Relaxed surfaces of TiTaB2 (I41md)

Miller indices refer to the conventional cell with roughly a = 3.2 Å, c = 17.2 Å. A slab's termination, or an adsorbate's site, needn't be the most stable one. Unless it was free, the lattice is the bulk crystal's, which may come from another functional.

A (001) slab (8 B, 4 Ta and 4 Ti atoms), relaxed in r2SCAN with the first 8 atoms held:
16
Lattice="3.1764 0 0 0 3.1764 0 0 0 30.332" pbc="T T F"
Ti 0 1.588 11.759
B 1.588 0 12.481
B 1.588 1.588 13.508
Ta 0 0 14.264
Ti 1.588 1.588 16.068
B 0 0 16.79
B 1.588 0 17.817
Ta 0 1.588 18.573
Ti 0 0 7.498
B 1.588 1.588 8.195
B 0 1.588 9.175
Ta 1.588 0 9.937
Ti 1.588 0 20.39
B 0 1.588 21.108
B 0 0 22.104
Ta 1.588 1.588 22.835

A (112) slab (20 B, 10 Ta and 10 Ti atoms), relaxed in r2SCAN with the first 16 atoms held:
40
Lattice="4.4921 0 0 0 8.9058 0 0 0 24.4217" pbc="T T F"
Ti 2.246 2.399 10.269
Ti 1.123 6.852 10.269
B 0 3.098 10.451
B 3.369 7.551 10.451
B 3.369 3.809 11.797
B 0 8.261 11.797
Ta 2.246 0.087 11.988
Ta 1.123 4.54 11.988
Ti 0 1.833 12.443
Ti 3.369 6.286 12.443
B 2.246 2.532 12.625
B 1.123 6.985 12.625
B 1.123 3.242 13.97
B 2.246 7.695 13.97
Ta 3.369 3.974 14.161
Ta 0 8.427 14.161
B 0.049 0.531 7.543
B 3.321 4.984 7.543
Ta 2.313 1.187 7.688
Ta 1.056 5.64 7.688
Ti 4.456 2.964 8.119
Ti 3.406 7.417 8.119
B 2.221 3.691 8.213
B 1.148 8.144 8.213
B 1.107 4.386 9.637
B 2.262 8.839 9.637
Ta 0.015 0.662 9.834
Ta 3.354 5.114 9.834
Ti 2.27 1.262 14.589
Ti 1.1 5.715 14.589
B 0.021 1.983 14.78
B 3.348 6.436 14.78
B 3.403 2.66 16.206
B 4.458 7.113 16.206
Ta 1.171 3.428 16.289
Ta 2.199 7.881 16.289
Ti 0.063 0.763 16.766
B 2.276 1.404 16.838
Ti 3.306 5.216 16.766
B 1.093 5.857 16.838

A (110) slab (20 B, 10 Ta and 10 Ti atoms), relaxed in r2SCAN:
40
Lattice="4.4921 0 0 -2.2461 8.6179 0 0 0 25.0073" pbc="T T F"
B -1.177 4.918 7.533
Ta 1.058 5.604 7.516
Ti -1.064 7.372 7.517
B 1.156 8.01 7.588
B 0.036 0.476 8.506
B 2.216 3.814 8.497
Ta 2.303 1.22 8.599
Ti -0.047 3.097 8.56
B 1.105 4.825 9.704
Ta -1.135 5.58 9.727
Ti 1.138 7.354 9.737
B -1.101 8.097 9.725
B 2.256 0.506 10.811
Ta 0.006 1.262 10.795
Ti 2.24 3.054 10.79
B -0.007 3.781 10.805
B -1.128 4.8 11.954
Ta 1.116 5.57 11.961
Ti -1.117 7.363 11.966
B 1.131 8.096 11.96
Ta 2.239 1.261 13.047
Ti 0.006 3.054 13.041
B 2.254 3.787 13.047
B -0.005 0.491 13.053
B 1.133 4.815 14.196
Ta -1.117 5.571 14.212
Ti 1.117 7.363 14.217
B -1.13 8.09 14.202
B 2.228 0.516 15.304
Ta -0.012 1.271 15.28
Ti 2.261 3.045 15.27
B 0.022 3.788 15.282
Ta 1.18 5.529 16.408
Ti -1.171 7.406 16.448
B -1.087 4.785 16.501
B 1.093 8.123 16.511
B 2.279 3.701 17.419
B -0.054 0.609 17.474
Ta 2.181 1.295 17.491
Ti 0.059 3.063 17.49

A (114) slab (24 B, 12 Ta and 12 Ti atoms), relaxed in r2SCAN with the first 18 atoms held:
48
Lattice="4.4921 0 0 2.2461 9.7185 0 0 0 26.3758" pbc="T T F"
B 4.492 2.32 10.959
B 2.246 8.09 11.433
Ti 5.615 6.02 11.621
Ta 4.492 8.76 11.783
B 3.369 6.66 11.955
B 3.369 2.711 12.429
Ti 4.492 0.641 12.617
Ta 1.123 3.382 12.779
B 2.246 1.282 12.951
B 4.492 7.052 13.425
Ti 3.369 4.982 13.613
Ta 2.246 7.722 13.775
B 5.615 5.622 13.947
B 1.123 1.673 14.421
Ti 4.492 9.322 14.608
Ta 3.369 2.344 14.771
B 4.492 0.244 14.942
B 2.246 6.013 15.417
B 4.591 0.523 7.573
Ti 5.717 8.202 7.69
Ta 2.343 1.114 7.864
B 3.449 8.902 8.014
B 3.327 4.791 8.553
Ti 4.476 2.725 8.654
Ta 5.56 5.428 8.832
B 2.237 3.385 8.935
Ti 3.361 7.061 9.536
B 4.518 9.163 9.469
Ta 4.511 0.112 9.835
B 5.621 7.692 9.922
B 1.113 3.77 10.45
Ti 2.256 1.696 10.622
Ta 3.354 4.429 10.811
Ti 1.1 3.938 15.574
Ta 4.499 6.667 15.761
B 3.349 4.59 15.929
B 3.375 0.639 16.433
Ti 2.266 8.252 16.545
Ta 1.113 1.31 16.864
B 4.521 8.908 16.892
B 4.47 4.953 17.444
Ti 3.312 2.943 17.574
Ta 2.214 5.658 17.723
B 1.093 3.585 17.791
B 3.452 9.183 18.356
Ti 4.587 7.274 18.536
Ta 3.478 0.144 18.662
B 2.337 7.858 18.771
